Relaxed point defects in FeNi2Pt3 (Cmmm)

Each is one defect in a periodic cell, named by the atoms that it adds and removes. Nearby atoms may have rearranged, and its site needn't be the most stable one. Unless it was free, the lattice is the bulk crystal's, which may come from another functional.

One Fe vacancy (Fe11Ni24Pt36, net moment 70.3 μB), relaxed in r2SCAN:
71
Lattice="-5.7777 5.7429 7.2612 5.7777 5.7429 7.2612 0 22.9717 14.5224" pbc="T T T"
Pt 0 1.919 1.787
Ni 0 3.834 3.615
Pt 0 5.743 5.413
Fe -1.926 5.743 7.261
Fe 1.926 5.743 7.261
Ni -3.861 7.637 7.261
Ni 0 7.621 7.261
Ni 3.861 7.637 7.261
Fe 0 11.486 7.261
Pt -1.928 7.668 9.07
Pt 1.928 7.668 9.07
Pt -3.847 9.566 9.083
Pt 0 9.562 9.076
Pt 3.847 9.566 9.083
Pt -1.919 11.486 9.085
Pt 1.919 11.486 9.085
Pt 0 13.41 9.076
Ni -1.92 9.612 10.904
Ni 1.92 9.612 10.904
Fe -3.802 11.486 10.926
Fe 0 11.486 10.922
Fe 3.802 11.486 10.926
Ni -1.92 13.36 10.904
Ni 1.92 13.36 10.904
Ni 0 15.32 10.908
Pt -3.85 13.411 12.714
Pt 0 13.405 12.736
Pt 3.85 13.411 12.714
Pt -1.93 15.309 12.701
Pt 1.93 15.309 12.701
Pt 0 17.229 12.703
Pt -1.896 11.486 12.756
Pt 1.896 11.486 12.756
Ni 0 15.344 14.522
Ni -3.848 15.356 14.522
Ni 3.848 15.356 14.522
Fe -1.922 17.229 14.522
Fe 1.922 17.229 14.522
Ni -3.848 19.102 14.522
Ni 0 19.113 14.522
Ni 3.848 19.102 14.522
Pt 0 17.229 16.341
Pt -1.93 19.148 16.344
Pt 1.93 19.148 16.344
Pt -3.85 21.046 16.331
Pt 3.85 21.046 16.331
Pt 0 21.053 16.309
Pt -1.896 22.972 16.289
Pt 1.896 22.972 16.289
Ni 0 19.137 18.137
Ni -1.92 21.097 18.141
Ni 1.92 21.097 18.141
Fe -3.802 22.972 18.119
Fe 0 22.972 18.123
Fe 3.802 22.972 18.119
Ni -1.92 24.846 18.141
Ni 1.92 24.846 18.141
Pt 0 21.048 19.969
Pt -1.919 22.972 19.96
Pt 1.919 22.972 19.96
Pt -3.847 24.891 19.962
Pt 0 24.896 19.969
Pt 3.847 24.891 19.962
Pt -1.928 26.789 19.975
Pt 1.928 26.789 19.975
Ni -3.861 26.821 21.784
Ni 0 26.837 21.784
Ni 3.861 26.821 21.784
Pt 0 28.715 23.632
Ni 0 30.623 25.43
Pt 0 32.539 27.258
